Relaxed structures: WSe2 on SnS2

In the stack, the two sheets are strained by up to about 3% to share a cell.

The stack (S14Se18Sn7W9), relaxed in r2SCAN+rVV10:
48
Lattice="9.7939 0 0 4.897 8.4818 0 0 0 23.7453" pbc="T T F"
S 5.595 0.808 7.015
S 9.097 2.017 7.014
S 2.799 3.232 7.015
S 6.296 4.443 7.015
S 9.793 5.655 7.011
S 13.293 6.869 7.014
S 6.993 8.077 7.013
Sn 0 0 8.467
Sn 3.497 1.212 8.467
Sn 6.996 2.423 8.468
Sn 10.494 3.635 8.466
Sn 4.199 4.847 8.467
Sn 7.695 6.059 8.466
Sn 11.193 7.271 8.466
S 7.693 0.405 9.923
S 1.403 1.615 9.922
S 4.899 2.829 9.924
S 8.396 4.032 9.918
S 11.894 5.257 9.914
S 5.597 6.463 9.924
S 9.088 7.672 9.92
Se 3.573 2.053 13.393
Se 6.839 2.056 13.391
Se 10.1 2.057 13.396
Se 5.206 4.88 13.392
Se 8.472 4.887 13.4
Se 11.735 4.879 13.405
Se 6.841 7.711 13.392
Se 10.11 7.709 13.398
Se 13.37 7.706 13.394
W 0.31 0.17 15.076
W 3.575 0.17 15.077
W 6.841 0.171 15.077
W 1.941 2.995 15.08
W 5.206 2.997 15.076
W 8.47 2.999 15.078
W 3.576 5.823 15.079
W 6.838 5.826 15.077
W 10.105 5.825 15.082
Se 3.575 2.054 16.76
Se 6.839 2.055 16.759
Se 10.103 2.054 16.76
Se 5.207 4.882 16.76
Se 8.471 4.883 16.761
Se 11.737 4.881 16.762
Se 6.839 7.71 16.759
Se 10.105 7.71 16.761
Se 13.369 7.709 16.76
